Relaxed point defects in Zr3N4 (I-43d)

Each is one defect in a periodic cell, named by the atoms that it adds and removes. Nearby atoms may have rearranged, and its site needn't be the most stable one. Unless it was free, the lattice is the bulk crystal's, which may come from another functional.

One N vacancy (N63Zr48), relaxed in r2SCAN:
111
Lattice="6.7766 6.7766 -6.7766 6.7766 6.7766 6.7766 6.7766 -6.7766 6.7766" pbc="T T T"
N 7.23 6.378 -3.944
Zr 8.473 4.231 -3.398
N 9.732 6.326 -2.916
Zr 10.173 8.475 -2.516
Zr 5.932 3.393 -1.704
Zr 7.628 6.772 -1.701
N 8.034 4.645 -1.26
N 5.538 5.539 -1.282
Zr 10.17 5.073 -0.844
N 3.86 2.955 -0.451
N 9.722 0.441 -0.438
N 2.833 0.454 -0.398
N 10.611 2.941 -0.432
N 9.734 7.215 -0.435
N 10.603 9.726 -0.443
Zr 11.798 0.823 -0.013
Zr 5.075 0.852 -0.005
Zr 8.466 2.543 0.003
Zr 11.864 7.616 0.008
N 7.199 0.448 0.443
N 6.341 2.958 0.439
N 7.225 7.22 0.423
N 13.997 7.199 0.448
N 13.116 9.722 0.441
N 13.155 2.833 0.454
Zr 6.785 5.088 0.839
Zr 13.541 11.798 0.823
Zr 13.548 5.075 0.852
N 4.645 -1.245 1.27
N 8.911 4.64 1.257
N 11.422 5.516 1.258
Zr 2.598 0.001 1.748
Zr 9.311 -0.004 1.708
Zr 4.26 3.396 1.699
Zr 11.008 3.379 1.696
Zr 9.32 6.78 1.689
Zr 11.004 10.161 1.702
N 11.435 1.245 2.136
N 4.642 1.259 2.138
N 2.101 2.101 2.101
N 8.912 2.13 2.135
N 11.417 8.034 2.134
Zr 6.776 1.687 2.544
Zr 13.556 8.466 2.543
Zr 13.554 1.748 2.598
N 6.334 3.827 2.95
N 7.218 6.339 2.945
N 13.121 10.611 2.941
N 6.335 -2.953 2.961
N 7.221 -0.445 2.954
N 13.103 3.86 2.955
N 13.992 6.341 2.958
Zr 8.471 -2.538 3.392
Zr 5.096 -0.864 3.414
Zr 11.878 -0.822 3.357
Zr 8.478 4.227 3.385
Zr 15.252 4.26 3.396
Zr 11.85 5.932 3.393
N 3.83 -2.957 3.827
N 10.603 -2.947 3.82
N 9.737 -0.441 3.824
N 3.816 3.816 3.816
N 10.597 3.827 3.83
N 9.717 6.344 3.834
N 16.503 6.334 3.827
Zr 10.168 1.694 4.238
Zr 10.155 8.473 4.231
Zr 16.938 8.478 4.227
N 12.308 1.27 4.645
N 8.032 2.135 4.644
N 14.812 2.138 4.642
N 12.293 8.034 4.645
N 14.81 8.911 4.64
N 8.022 -4.641 4.658
N 5.526 1.243 4.653
Zr 7.6 6.764 5.021
Zr 5.954 -3.42 5.101
Zr 7.632 -0.004 5.089
Zr 5.931 3.386 5.075
Zr 12.689 3.414 5.096
Zr 14.392 6.785 5.088
N 8.047 -2.132 5.532
N 5.539 -1.282 5.538
N 8.013 4.653 5.531
N 14.796 4.653 5.526
N 5.521 5.521 5.521
N 12.271 5.538 5.539
Zr 10.191 -1.68 5.912
Zr 16.939 5.075 5.931
Zr 10.133 5.101 5.954
N 9.731 0.445 6.331
N 10.6 2.961 6.335
Zr 8.525 -4.179 6.777
Zr 11.866 0.855 6.773
Zr 8.485 2.535 6.773
Zr 15.24 2.544 6.776
N 13.108 2.954 7.221
Zr 13.549 5.089 7.632
N 8.914 -2.134 8.036
N 11.43 -1.251 8.019
N 15.688 4.644 8.032
N 8.913 4.658 8.022
N 18.207 5.531 8.013
Zr 9.321 -0.001 8.463
Zr 11.015 3.392 8.471
N 11.42 1.256 8.912
N 8.911 2.136 8.906
N 15.683 2.135 8.912
Zr 13.549 1.708 9.311
Zr 11.852 -0.846 10.162
N 12.308 1.237 11.43
